Relaxed structures: P43212 SiO2(100) on P63/mmc MoSe2(0001)

2 cells of SiO2(100) on 14 of MoSe2(0001), with [001] along [5-4-10]; the film is strained by +1.9% and +0.9% in the plane and −0.9% along its normal. The learned potential PET-MAD placed the film on the substrate, for up to three pairs of terminations. DFT then relaxed up to 6 Å on each side of the interface, with the rest of the substrate held and the rest of the film rigid, and the same atoms of each slab alone.

The interface (56 Mo, 120 O, 112 Se and 60 Si atoms), relaxed in r2SCAN+rVV10:
348
Lattice="-1.655 8.5995 0 -14.8948 -2.8665 0 0 0 56" pbc="T T F"
Se -13.235 -1.911 6.615
Se -14.89 0.955 6.615
Se -11.58 0.955 6.615
Se -8.27 0.955 6.615
Se -4.96 0.955 6.615
Se -1.65 0.955 6.615
Se -13.235 3.822 6.615
Se -9.925 3.822 6.615
Se -6.615 3.822 6.615
Se -3.305 3.822 6.615
Se -11.58 6.688 6.615
Se -8.27 6.688 6.615
Se -4.96 6.688 6.615
Se -1.65 6.688 6.615
Mo -14.892 -0.956 8.269
Mo -11.582 -0.956 8.269
Mo -8.272 -0.956 8.269
Mo -13.237 1.91 8.269
Mo -9.927 1.91 8.269
Mo -6.617 1.91 8.269
Mo -3.307 1.91 8.269
Mo -14.892 4.777 8.269
Mo -11.582 4.777 8.269
Mo -8.272 4.777 8.269
Mo -4.962 4.777 8.269
Mo -1.652 4.777 8.269
Mo -6.617 7.643 8.269
Mo -3.307 7.643 8.269
Se -13.237 -1.912 9.918
Se -14.892 0.954 9.918
Se -11.583 0.954 9.918
Se -8.273 0.954 9.918
Se -4.963 0.954 9.918
Se -1.653 0.954 9.918
Se -13.237 3.82 9.918
Se -9.928 3.821 9.918
Se -6.617 3.82 9.918
Se -3.308 3.82 9.918
Se -11.583 6.687 9.918
Se -8.273 6.687 9.918
Se -4.962 6.687 9.918
Se -1.653 6.687 9.918
Se -14.895 -0.955 13.203
Se -11.585 -0.956 13.203
Se -8.275 -0.956 13.203
Se -4.965 -0.956 13.203
Se -13.24 1.911 13.203
Se -9.93 1.911 13.203
Se -6.62 1.911 13.203
Se -3.31 1.911 13.203
Se -14.895 4.777 13.203
Se -11.585 4.777 13.203
Se -8.275 4.777 13.203
Se -4.965 4.777 13.203
Se -1.655 4.777 13.203
Se -3.31 7.644 13.203
Mo -13.24 -1.911 14.862
Mo -9.93 -1.911 14.862
Mo -14.895 0.956 14.862
Mo -11.585 0.956 14.862
Mo -8.275 0.956 14.862
Mo -4.965 0.955 14.862
Mo -1.655 0.956 14.862
Mo -13.24 3.822 14.862
Mo -9.93 3.822 14.862
Mo -6.62 3.822 14.862
Mo -3.31 3.822 14.862
Mo -8.275 6.688 14.862
Mo -4.965 6.688 14.862
Mo -1.655 6.688 14.862
Se -14.895 -0.955 16.522
Se -11.585 -0.956 16.522
Se -8.275 -0.956 16.522
Se -4.965 -0.956 16.522
Se -13.24 1.911 16.522
Se -9.93 1.911 16.522
Se -6.62 1.911 16.522
Se -3.31 1.911 16.522
Se -14.895 4.777 16.522
Se -11.585 4.777 16.522
Se -8.275 4.777 16.522
Se -4.965 4.777 16.522
Se -1.655 4.777 16.522
Se -3.31 7.644 16.522
Se -13.24 -1.911 19.766
Se -9.93 -1.911 19.766
Se -14.895 0.956 19.766
Se -11.585 0.956 19.766
Se -8.275 0.956 19.766
Se -4.965 0.955 19.766
Se -1.655 0.956 19.766
Se -13.24 3.822 19.766
Se -9.93 3.822 19.766
Se -6.62 3.822 19.766
Se -3.31 3.822 19.766
Se -8.275 6.688 19.766
Se -4.965 6.688 19.766
Se -1.655 6.688 19.766
Mo -14.895 -0.955 21.425
Mo -11.585 -0.956 21.425
Mo -8.275 -0.956 21.425
Mo -4.965 -0.956 21.425
Mo -13.24 1.911 21.425
Mo -9.93 1.911 21.425
Mo -6.62 1.911 21.425
Mo -3.31 1.911 21.425
Mo -14.895 4.777 21.425
Mo -11.585 4.777 21.425
Mo -8.275 4.777 21.425
Mo -4.965 4.777 21.425
Mo -1.655 4.777 21.425
Mo -3.31 7.644 21.425
Se -13.24 -1.911 23.085
Se -9.93 -1.911 23.085
Se -14.895 0.956 23.085
Se -11.585 0.956 23.085
Se -8.275 0.956 23.085
Se -4.965 0.955 23.085
Se -1.655 0.956 23.085
Se -13.24 3.822 23.085
Se -9.93 3.822 23.085
Se -6.62 3.822 23.085
Se -3.31 3.822 23.085
Se -8.275 6.688 23.085
Se -4.965 6.688 23.085
Se -1.655 6.688 23.085
Se -8.27 -0.964 26.314
Se -9.974 1.936 26.336
Se -11.566 4.786 26.336
Se -4.97 4.816 26.343
Se -1.659 4.824 26.335
Se -14.89 -0.919 26.418
Se -11.599 -0.941 26.401
Se -4.947 -0.91 26.393
Se -13.209 1.928 26.352
Se -3.302 1.944 26.372
Se -6.58 1.958 26.379
Se -14.875 4.826 26.354
Se -8.274 4.815 26.365
Se -3.308 7.703 26.358
Mo -8.308 0.976 27.923
Mo -14.886 1.05 28.002
Mo -13.215 3.841 27.998
Mo -9.931 3.836 28.023
Mo -6.62 3.9 28.025
Mo -3.319 3.873 28.011
Mo -11.574 6.669 28.004
Mo -8.27 6.719 28.024
Mo -4.942 6.699 28.01
Mo -1.636 6.73 27.994
Mo -13.234 -1.908 28.067
Mo -11.582 0.978 28.058
Mo -4.919 0.993 28.057
Mo -1.676 1.002 28.054
Se -8.289 -0.92 29.558
Se -6.679 1.92 29.608
Se -3.275 7.64 29.627
Se -11.565 -1.022 29.714
Se -4.888 -0.93 29.742
Se -14.881 -0.813 29.684
Se -9.919 1.929 29.686
Se -13.219 1.972 29.688
Se -3.303 2.023 29.694
Se -14.871 4.757 29.677
Se -11.575 4.771 29.692
Se -8.295 4.822 29.69
Se -4.948 4.81 29.7
Se -1.673 4.843 29.67
O -10.193 6.339 31.579
O -1.814 8.489 31.568
Si -6.889 1.451 31.945
O -11.401 2.592 31.886
O -3.582 4.031 31.921
O -2.856 0.196 32.036
Si -14.691 -0.058 32.05
O -8.054 0.404 32.129
Si -4.342 -0.307 32.154
O -5.422 0.873 32.275
Si -11.797 -1.319 32.378
O -13.171 -0.51 32.359
O -14.816 1.486 32.417
Si -8.819 -1.043 32.508
O -10.425 -0.557 32.522
Si -1.27 0.414 32.525
O -7.155 2.878 32.563
O -1.062 2.062 32.652
O -13.594 5.939 33.188
O -6.284 7.118 33.158
Si -11.023 2.937 33.364
Si -3.426 4.346 33.441
O -9.512 3.569 33.581
Si -15.344 2.215 33.82
O -14.676 3.676 33.828
O -2.039 5.161 33.837
Si -7.96 3.509 33.868
O -8.399 -1.31 34.013
O -1.285 -0.092 34.034
O -12.013 4.043 34.089
O -7.32 4.961 34.082
O -4.635 5.275 34.096
Si -13.469 4.661 34.242
Si -6.062 5.942 34.299
O -11.071 1.658 34.411
O -3.406 3.014 34.414
O -14.769 1.371 35.083
O -7.61 2.557 35.122
Si -8.542 -0.891 35.538
Si -1.183 0.54 35.503
O -14.93 -1.188 35.628
O -5.194 1.618 35.724
O -9.991 -0.271 35.846
O -12.602 0.051 35.812
Si -11.172 0.835 35.774
Si -3.704 2.254 35.786
O -13.681 5.161 35.767
O -6.188 6.585 35.775
O -7.299 0.072 35.888
Si -14.199 0.199 36.043
O -2.629 1.062 35.974
Si -6.762 1.574 36.077
O -10.002 6.341 36.33
O -2.437 7.853 36.341
O -10.993 1.737 37.1
O -3.545 3.17 37.1
Si -13.798 4.743 37.343
Si -6.351 6.177 37.343
O -14.482 0.543 37.599
O -7.035 1.976 37.599
O -15.229 4.044 37.598
O -10.02 4.126 37.58
O -7.782 5.477 37.598
Si -9.389 5.606 37.598
O -2.572 5.559 37.58
Si -1.941 7.039 37.598
O -12.641 3.698 37.75
O -5.194 5.131 37.75
Si -11.172 3.067 37.98
Si -3.724 4.5 37.98
O -13.68 6.103 38.197
O -6.232 7.536 38.197
O -9.871 6.386 38.924
O -2.424 7.819 38.924
Si -14.464 0.101 39.142
Si -7.016 1.534 39.142
O -8.148 0.406 39.377
O -0.7 1.839 39.377
Si -11.865 -1.594 39.524
O -10.422 -0.877 39.524
O -13.001 -0.455 39.543
Si -4.418 -0.161 39.524
O -2.974 0.556 39.524
O -5.553 0.979 39.543
O -11.025 2.645 39.521
O -3.578 4.078 39.521
Si -8.833 -0.996 39.779
Si -1.386 0.437 39.779
O -14.787 1.405 40.02
O -7.339 2.839 40.02
O -13.689 6.073 40.826
O -6.242 7.506 40.826
Si -10.883 3.065 41.064
Si -3.436 4.499 41.064
O -8.544 -1.332 41.323
O -1.096 0.101 41.323
Si -15.296 2.205 41.322
Si -7.849 3.638 41.322
O -14.665 3.685 41.306
O -9.454 3.77 41.319
O -7.218 5.119 41.306
O -2.007 5.203 41.319
O -12.044 4.108 41.466
O -4.596 5.541 41.466
Si -13.51 4.741 41.704
Si -6.062 6.175 41.704
O -10.996 1.706 41.92
O -3.549 3.14 41.92
O -14.817 1.424 42.649
O -7.37 2.857 42.649
Si -8.563 -0.89 42.865
Si -1.116 0.544 42.865
O -14.878 -1.195 43.101
O -7.431 0.238 43.101
O -12.607 0.092 43.242
Si -11.161 0.805 43.246
O -5.16 1.525 43.242
Si -3.714 2.238 43.246
O -13.649 5.159 43.247
O -6.202 6.592 43.247
O -10.027 -0.337 43.268
O -2.58 1.096 43.268
Si -14.195 0.208 43.503
Si -6.748 1.641 43.503
O -9.896 6.406 43.743
O -2.449 7.839 43.743
O -11.072 1.747 44.547
O -3.625 3.18 44.547
Si -13.774 4.81 44.806
Si -6.327 6.243 44.806
O -9.948 4.075 44.877
O -2.5 5.509 44.877
Si -9.402 5.596 45.042
Si -1.954 7.029 45.042
O -14.511 0.532 45.054
O -7.064 1.965 45.054
O -15.212 4.124 45.136
O -7.765 5.557 45.136
O -12.605 3.795 45.312
O -5.158 5.229 45.312
Si -11.125 3.1 45.406
Si -3.678 4.533 45.406
O -13.624 6.2 45.618
O -6.177 7.633 45.618
O -10.007 6.193 46.389
O -2.559 7.626 46.389
Si -14.51 -0.07 46.543
Si -7.063 1.363 46.543
O -8.114 0.193 46.721
O -0.667 1.626 46.721
O -10.83 2.697 46.932
O -3.382 4.13 46.932
Si -11.844 -1.514 46.968
O -12.989 -0.39 46.974
Si -4.397 -0.081 46.968
O -5.542 1.043 46.974
O -10.378 -0.993 47.231
O -2.931 0.44 47.231
Si -8.731 -1.185 47.457
Si -1.284 0.248 47.457
O -14.942 1.25 47.479
O -7.494 2.684 47.479
O -14.017 6.013 48.168
O -6.57 7.446 48.168
Si -15.674 2.266 48.388
Si -8.227 3.699 48.388
Si -11.102 2.768 48.536
Si -3.655 4.201 48.536
Si -13.613 4.56 48.527
Si -6.165 5.993 48.527
O -12.127 4.151 48.617
O -4.68 5.584 48.617
O -14.799 3.532 48.816
O -7.352 4.965 48.816
O -8.217 -1.484 48.879
O -0.77 -0.051 48.879
O -9.628 3.534 49.025
O -2.181 4.968 49.025
O -11.63 1.607 49.355
O -4.183 3.04 49.355

The strained slab of P43212 SiO2(100) alone (120 O and 60 Si atoms), relaxed in r2SCAN+rVV10:
180
Lattice="-1.655 8.5995 0 -14.8948 -2.8665 0 0 0 32" pbc="T T F"
O -9.194 6.515 7.154
O -1.741 7.954 7.156
O -10.155 -1.085 7.348
O -2.706 0.347 7.347
O -12.821 -0.591 7.635
O -5.372 0.841 7.636
O -11.333 2.333 7.576
O -3.885 3.767 7.576
O -8.088 0.482 7.732
O -0.644 1.918 7.734
Si -14.299 -0.039 7.848
Si -6.85 1.392 7.849
Si -8.516 -1.176 7.882
Si -1.067 0.26 7.882
Si -11.515 -1.431 7.997
Si -4.065 0.001 7.997
O -14.476 1.445 8.25
O -7.027 2.876 8.251
O -13.431 5.964 8.932
O -5.981 7.396 8.931
Si -10.915 2.82 8.97
Si -3.468 4.252 8.97
O -9.456 3.626 9.178
O -2.009 5.059 9.179
Si -15.348 2.267 9.436
O -14.696 3.736 9.445
Si -7.901 3.699 9.435
O -7.247 5.168 9.444
O -8.799 -1.28 9.487
O -1.353 0.154 9.487
O -11.993 3.854 9.754
O -4.545 5.286 9.756
Si -13.395 4.585 9.88
Si -5.946 6.017 9.88
O -10.76 1.549 10.043
O -3.311 2.981 10.043
O -14.903 1.502 10.796
O -7.456 2.935 10.797
Si -8.633 -0.856 11.023
Si -1.185 0.577 11.024
O -14.951 -1.107 11.126
O -7.504 0.326 11.125
O -12.654 0.173 11.285
O -5.207 1.606 11.284
Si -11.143 0.8 11.392
Si -3.695 2.233 11.392
O -13.631 5.169 11.362
O -6.184 6.602 11.362
O -10.077 -0.407 11.602
Si -14.244 0.275 11.613
O -2.629 1.026 11.604
Si -6.797 1.709 11.613
O -9.822 6.453 11.859
O -2.375 7.886 11.858
O -10.997 1.756 12.673
O -3.55 3.189 12.673
Si -13.802 4.763 12.916
Si -6.355 6.196 12.916
O -14.487 0.562 13.172
O -7.039 1.996 13.172
O -15.234 4.063 13.171
O -10.024 4.145 13.153
O -7.786 5.497 13.171
Si -9.393 5.625 13.171
O -2.577 5.578 13.153
Si -1.946 7.058 13.171
O -12.645 3.717 13.323
O -5.198 5.151 13.323
Si -11.176 3.086 13.553
Si -3.729 4.52 13.553
O -13.684 6.122 13.771
O -6.237 7.556 13.771
O -9.875 6.406 14.497
O -2.428 7.839 14.497
Si -14.468 0.121 14.715
Si -7.021 1.554 14.715
O -8.152 0.425 14.95
O -0.705 1.859 14.95
Si -11.87 -1.575 15.097
O -10.426 -0.858 15.097
O -13.005 -0.435 15.116
Si -4.422 -0.141 15.097
O -2.979 0.575 15.097
O -5.558 0.998 15.116
O -11.03 2.664 15.094
O -3.582 4.098 15.094
Si -8.838 -0.977 15.352
Si -1.39 0.456 15.352
O -14.791 1.425 15.593
O -7.344 2.858 15.593
O -13.694 6.092 16.399
O -6.247 7.525 16.399
Si -10.888 3.085 16.637
Si -3.44 4.518 16.637
O -8.548 -1.313 16.896
O -1.101 0.12 16.896
Si -15.3 2.225 16.895
O -14.67 3.705 16.879
Si -7.853 3.658 16.895
O -9.459 3.789 16.892
O -7.222 5.138 16.879
O -2.011 5.223 16.892
O -12.048 4.128 17.039
O -4.601 5.561 17.039
Si -13.514 4.761 17.277
Si -6.067 6.194 17.277
O -11.001 1.726 17.493
O -3.553 3.159 17.493
O -14.822 1.443 18.222
O -7.374 2.876 18.222
Si -8.568 -0.87 18.438
Si -1.12 0.563 18.438
O -14.883 -1.176 18.674
O -7.435 0.258 18.674
O -10.032 -0.317 18.841
O -12.612 0.112 18.815
Si -11.165 0.824 18.819
O -2.584 1.116 18.841
O -5.164 1.545 18.815
Si -3.718 2.258 18.819
O -13.654 5.179 18.82
O -6.206 6.612 18.82
Si -14.199 0.228 19.076
Si -6.752 1.661 19.076
O -9.9 6.425 19.316
O -2.453 7.859 19.316
O -11.077 1.767 20.12
O -3.629 3.2 20.12
O -9.952 4.095 20.45
Si -13.779 4.829 20.379
O -2.505 5.528 20.45
Si -6.331 6.262 20.379
O -14.516 0.551 20.627
O -7.068 1.984 20.627
Si -9.406 5.615 20.615
Si -1.959 7.049 20.615
O -15.217 4.144 20.709
O -7.769 5.577 20.709
O -12.61 3.815 20.885
O -5.162 5.248 20.885
Si -11.13 3.119 20.979
Si -3.682 4.552 20.979
O -13.629 6.219 21.191
O -6.181 7.652 21.191
O -10.011 6.212 21.962
O -2.564 7.645 21.962
Si -14.515 -0.051 22.116
Si -7.067 1.383 22.116
O -8.119 0.212 22.294
O -0.671 1.645 22.294
Si -11.848 -1.495 22.541
O -12.994 -0.37 22.547
Si -4.401 -0.062 22.541
O -5.546 1.063 22.547
O -10.834 2.716 22.505
O -3.387 4.149 22.505
O -10.383 -0.974 22.804
O -2.936 0.459 22.804
Si -8.736 -1.166 23.03
Si -1.288 0.267 23.03
O -14.946 1.27 23.052
O -7.499 2.703 23.052
O -14.022 6.033 23.741
O -6.574 7.466 23.741
Si -15.679 2.286 23.961
Si -8.231 3.719 23.961
Si -11.107 2.788 24.109
Si -3.659 4.221 24.109
Si -13.617 4.579 24.1
Si -6.17 6.013 24.1
O -12.132 4.171 24.19
O -4.684 5.604 24.19
O -14.804 3.551 24.389
O -7.357 4.985 24.389
O -8.222 -1.465 24.452
O -0.774 -0.032 24.452
O -9.633 3.554 24.598
O -2.185 4.987 24.598
O -11.635 1.627 24.928
O -4.187 3.06 24.928

The interface (56 Mo, 120 O, 112 Se and 60 Si atoms), relaxed in r2SCAN+rVV10:
348
Lattice="-1.655 8.5995 0 -14.8948 -2.8665 0 0 0 56" pbc="T T F"
Se -13.235 -1.911 6.546
Se -14.89 0.955 6.546
Se -11.58 0.955 6.546
Se -8.27 0.955 6.546
Se -4.96 0.955 6.546
Se -1.65 0.955 6.546
Se -13.235 3.822 6.546
Se -9.925 3.822 6.546
Se -6.615 3.822 6.546
Se -3.305 3.822 6.546
Se -11.58 6.688 6.546
Se -8.27 6.688 6.546
Se -4.96 6.688 6.546
Se -1.65 6.688 6.546
Mo -14.892 -0.956 8.201
Mo -11.582 -0.956 8.201
Mo -8.272 -0.956 8.201
Mo -13.237 1.91 8.201
Mo -9.927 1.91 8.201
Mo -6.617 1.91 8.201
Mo -3.307 1.91 8.201
Mo -14.892 4.777 8.201
Mo -11.582 4.777 8.201
Mo -8.272 4.777 8.201
Mo -4.962 4.777 8.201
Mo -1.652 4.777 8.201
Mo -6.617 7.643 8.201
Mo -3.307 7.643 8.201
Se -13.237 -1.912 9.85
Se -14.892 0.954 9.85
Se -11.583 0.954 9.85
Se -8.273 0.954 9.85
Se -4.963 0.954 9.85
Se -1.653 0.954 9.85
Se -13.237 3.82 9.85
Se -9.928 3.821 9.85
Se -6.617 3.82 9.85
Se -3.308 3.82 9.85
Se -11.583 6.687 9.85
Se -8.273 6.687 9.85
Se -4.962 6.687 9.85
Se -1.653 6.687 9.85
Se -14.895 -0.955 13.135
Se -11.585 -0.956 13.135
Se -8.275 -0.956 13.135
Se -4.965 -0.956 13.135
Se -13.24 1.911 13.135
Se -9.93 1.911 13.135
Se -6.62 1.911 13.135
Se -3.31 1.911 13.135
Se -14.895 4.777 13.135
Se -11.585 4.777 13.135
Se -8.275 4.777 13.135
Se -4.965 4.777 13.135
Se -1.655 4.777 13.135
Se -3.31 7.644 13.135
Mo -13.24 -1.911 14.794
Mo -9.93 -1.911 14.794
Mo -14.895 0.956 14.794
Mo -11.585 0.956 14.794
Mo -8.275 0.956 14.794
Mo -4.965 0.955 14.794
Mo -1.655 0.956 14.794
Mo -13.24 3.822 14.794
Mo -9.93 3.822 14.794
Mo -6.62 3.822 14.794
Mo -3.31 3.822 14.794
Mo -8.275 6.688 14.794
Mo -4.965 6.688 14.794
Mo -1.655 6.688 14.794
Se -14.895 -0.955 16.453
Se -11.585 -0.956 16.453
Se -8.275 -0.956 16.453
Se -4.965 -0.956 16.453
Se -13.24 1.911 16.453
Se -9.93 1.911 16.453
Se -6.62 1.911 16.453
Se -3.31 1.911 16.453
Se -14.895 4.777 16.453
Se -11.585 4.777 16.453
Se -8.275 4.777 16.453
Se -4.965 4.777 16.453
Se -1.655 4.777 16.453
Se -3.31 7.644 16.453
Se -13.24 -1.911 19.698
Se -9.93 -1.911 19.698
Se -14.895 0.956 19.698
Se -11.585 0.956 19.698
Se -8.275 0.956 19.698
Se -4.965 0.955 19.698
Se -1.655 0.956 19.698
Se -13.24 3.822 19.698
Se -9.93 3.822 19.698
Se -6.62 3.822 19.698
Se -3.31 3.822 19.698
Se -8.275 6.688 19.698
Se -4.965 6.688 19.698
Se -1.655 6.688 19.698
Mo -14.895 -0.955 21.357
Mo -11.585 -0.956 21.357
Mo -8.275 -0.956 21.357
Mo -4.965 -0.956 21.357
Mo -13.24 1.911 21.357
Mo -9.93 1.911 21.357
Mo -6.62 1.911 21.357
Mo -3.31 1.911 21.357
Mo -14.895 4.777 21.357
Mo -11.585 4.777 21.357
Mo -8.275 4.777 21.357
Mo -4.965 4.777 21.357
Mo -1.655 4.777 21.357
Mo -3.31 7.644 21.357
Se -13.24 -1.911 23.016
Se -9.93 -1.911 23.016
Se -14.895 0.956 23.016
Se -11.585 0.956 23.016
Se -8.275 0.956 23.016
Se -4.965 0.955 23.016
Se -1.655 0.956 23.016
Se -13.24 3.822 23.016
Se -9.93 3.822 23.016
Se -6.62 3.822 23.016
Se -3.31 3.822 23.016
Se -8.275 6.688 23.016
Se -4.965 6.688 23.016
Se -1.655 6.688 23.016
Se -3.315 1.93 26.228
Se -4.959 4.784 26.24
Se -3.293 7.62 26.219
Se -14.859 -0.973 26.292
Se -4.984 -0.935 26.321
Se -13.207 1.883 26.295
Se -9.919 1.917 26.314
Se -6.639 1.946 26.276
Se -1.592 4.738 26.253
Se -14.854 4.751 26.256
Se -11.561 4.794 26.281
Se -8.272 4.836 26.297
Se -11.58 -0.971 26.351
Se -8.251 -0.931 26.352
Mo -1.669 0.946 27.869
Mo -4.962 1.033 27.918
Mo -13.216 3.791 27.94
Mo -9.906 3.845 27.948
Mo -3.285 3.843 27.897
Mo -6.612 3.858 27.93
Mo -1.621 6.645 27.89
Mo -4.926 6.669 27.902
Mo -13.269 -1.995 27.962
Mo -14.855 0.936 27.964
Mo -11.576 0.978 27.983
Mo -8.251 1.003 27.982
Mo -11.558 6.677 27.968
Mo -8.272 6.699 28.013
Se -11.565 4.755 29.549
Se -3.283 7.618 29.472
Se -14.964 -1.063 29.641
Se -11.627 -1.014 29.583
Se -4.879 -0.86 29.56
Se -9.916 1.964 29.638
Se -6.588 1.997 29.62
Se -3.28 1.954 29.553
Se -14.894 4.667 29.593
Se -8.238 4.766 29.638
Se -4.936 4.782 29.581
Se -1.63 4.771 29.586
Se -8.243 -0.876 29.682
Se -13.23 1.919 29.658
O -3.197 5.778 31.337
O -11.174 3.58 31.672
O -14.641 2.535 31.816
O -6.725 4.039 31.77
Si -11.923 -1.573 31.903
Si -4.738 -0.432 31.964
O -13.393 -2.207 32.078
Si -14.975 -1.943 32.084
Si -7.795 -1.123 32.167
O -12.48 5.951 32.193
O -9.919 5.975 32.162
O -6.199 -1.017 32.291
O -2.671 8.277 32.285
O -4.618 1.097 32.401
Si -3.545 6.83 32.416
O -5.14 7.317 32.362
O -11.783 -0.119 32.503
Si -11.188 4.918 32.461
O -0.43 2.146 33.008
O -8.554 -0.057 33.064
Si -6.871 3.658 33.272
Si -14.523 2.388 33.364
O -8.018 2.494 33.554
O -2.887 2.658 33.698
Si -4.342 1.973 33.796
Si -11.841 0.746 33.912
O -13.137 1.656 33.927
O -3.373 6.339 33.921
O -10.435 1.529 34.008
O -5.496 3.046 33.963
O -11.153 4.753 34.036
Si -8.846 1.251 34.077
Si -1.355 2.911 34.136
O -0.885 4.429 34.086
O -14.58 3.779 34.23
O -7.256 4.901 34.273
O -4.357 0.938 35.028
O -11.888 -0.348 35.097
Si -10.744 5.294 35.47
O -9.284 5.976 35.542
Si -3.22 6.695 35.466
O -6.974 7.197 35.544
O -8.441 0.84 35.592
O -1.054 2.274 35.596
Si -15.101 4.404 35.606
Si -7.678 5.738 35.561
O -14.458 5.882 35.612
O -1.812 7.435 35.695
O -11.82 6.403 35.916
Si -11.681 -1.648 36.014
Si -4.221 -0.318 36.022
O -4.38 7.697 35.959
O -3.369 5.291 36.235
O -10.803 3.939 36.318
O -14.703 3.586 36.948
O -7.256 5.019 36.948
Si -8.455 1.271 37.165
Si -1.008 2.704 37.165
O -14.771 0.966 37.401
O -7.324 2.4 37.401
O -11.894 -1.273 37.544
O -4.446 0.161 37.544
O -12.497 2.25 37.548
Si -11.054 2.967 37.548
O -5.05 3.683 37.548
Si -3.606 4.4 37.548
O -9.918 1.827 37.567
O -2.471 3.26 37.567
Si -14.086 2.369 37.803
Si -6.638 3.802 37.803
O -8.132 -0.033 38.043
O -0.685 1.4 38.043
O -10.884 3.899 38.85
O -3.437 5.332 38.85
Si -12.036 -1.693 39.088
Si -4.588 -0.26 39.088
O -13.465 -2.397 39.343
O -6.017 -0.964 39.343
Si -7.623 -0.833 39.345
Si -0.176 0.6 39.345
O -14.375 2.705 39.347
O -6.928 4.138 39.347
O -9.909 6.286 39.33
O -2.461 7.72 39.33
O -12.53 5.864 39.489
O -5.083 7.297 39.489
Si -11.064 5.23 39.728
Si -3.617 6.664 39.728
O -11.923 -0.334 39.943
O -4.476 1.099 39.943
O -8.102 -0.051 40.673
O -0.655 1.382 40.673
Si -14.356 2.262 40.889
Si -6.908 3.695 40.889
O -15.488 1.134 41.124
O -8.041 2.567 41.124
Si -11.758 0.567 41.27
O -10.312 1.28 41.265
O -12.892 1.709 41.291
Si -4.311 2.001 41.27
O -2.865 2.713 41.265
O -5.444 3.143 41.291
O -10.925 4.813 41.271
O -3.477 6.246 41.271
Si -8.724 1.164 41.527
Si -1.277 2.597 41.527
O -14.678 3.566 41.767
O -7.231 4.999 41.767
O -11.926 -0.365 42.572
O -4.479 1.069 42.572
Si -10.776 5.228 42.815
Si -3.329 6.662 42.815
O -8.437 0.83 43.071
O -0.989 2.263 43.071
Si -15.185 4.366 43.07
O -14.554 5.846 43.052
Si -7.738 5.799 43.07
O -9.345 5.928 43.07
O -7.107 7.279 43.052
O -1.897 7.361 43.07
O -11.933 6.274 43.222
O -4.486 7.707 43.222
Si -11.747 -1.695 43.452
Si -4.3 -0.261 43.452
O -10.894 3.869 43.669
O -3.447 5.302 43.669
O -14.601 3.633 44.376
O -7.153 5.066 44.376
Si -8.38 1.337 44.589
Si -0.932 2.77 44.589
O -14.704 1.048 44.836
O -7.257 2.481 44.836
O -11.964 -1.304 45.006
O -4.517 0.129 45.006
O -9.848 1.851 45.079
Si -10.962 3.054 45.065
O -2.401 3.285 45.079
Si -3.515 4.488 45.065
O -12.418 2.322 45.266
Si -14.051 2.458 45.315
O -4.971 3.756 45.266
Si -6.603 3.892 45.315
O -7.997 0.044 45.46
O -0.549 1.477 45.46
O -10.598 3.97 46.312
O -3.15 5.404 46.312
Si -11.983 -1.888 46.505
Si -4.535 -0.455 46.505
Si -7.634 -0.771 46.794
Si -0.187 0.662 46.794
O -14.519 2.838 46.796
O -7.071 4.271 46.796
O -12.541 5.606 46.753
O -5.094 7.039 46.753
O -10.047 6.456 46.852
O -2.599 7.889 46.852
O -13.48 -2.271 46.964
O -6.033 -0.838 46.964
O -11.532 -0.55 47.418
O -4.085 0.884 47.418
Si -11.027 5.195 47.353
Si -3.579 6.629 47.353
O -8.199 0.249 48.025
O -0.752 1.682 48.025
Si -11.798 0.832 48.066
Si -4.351 2.265 48.066
Si -8.918 1.6 48.334
Si -1.47 3.034 48.334
O -13.165 1.423 48.42
Si -14.426 2.631 48.406
O -5.717 2.856 48.42
Si -6.978 4.064 48.406
O -10.485 1.541 48.609
O -3.038 2.974 48.609
O -15.689 1.502 48.652
O -8.242 2.936 48.652
O -10.93 4.812 48.836
O -3.483 6.246 48.836
O -14.353 3.727 49.435
O -6.906 5.16 49.435
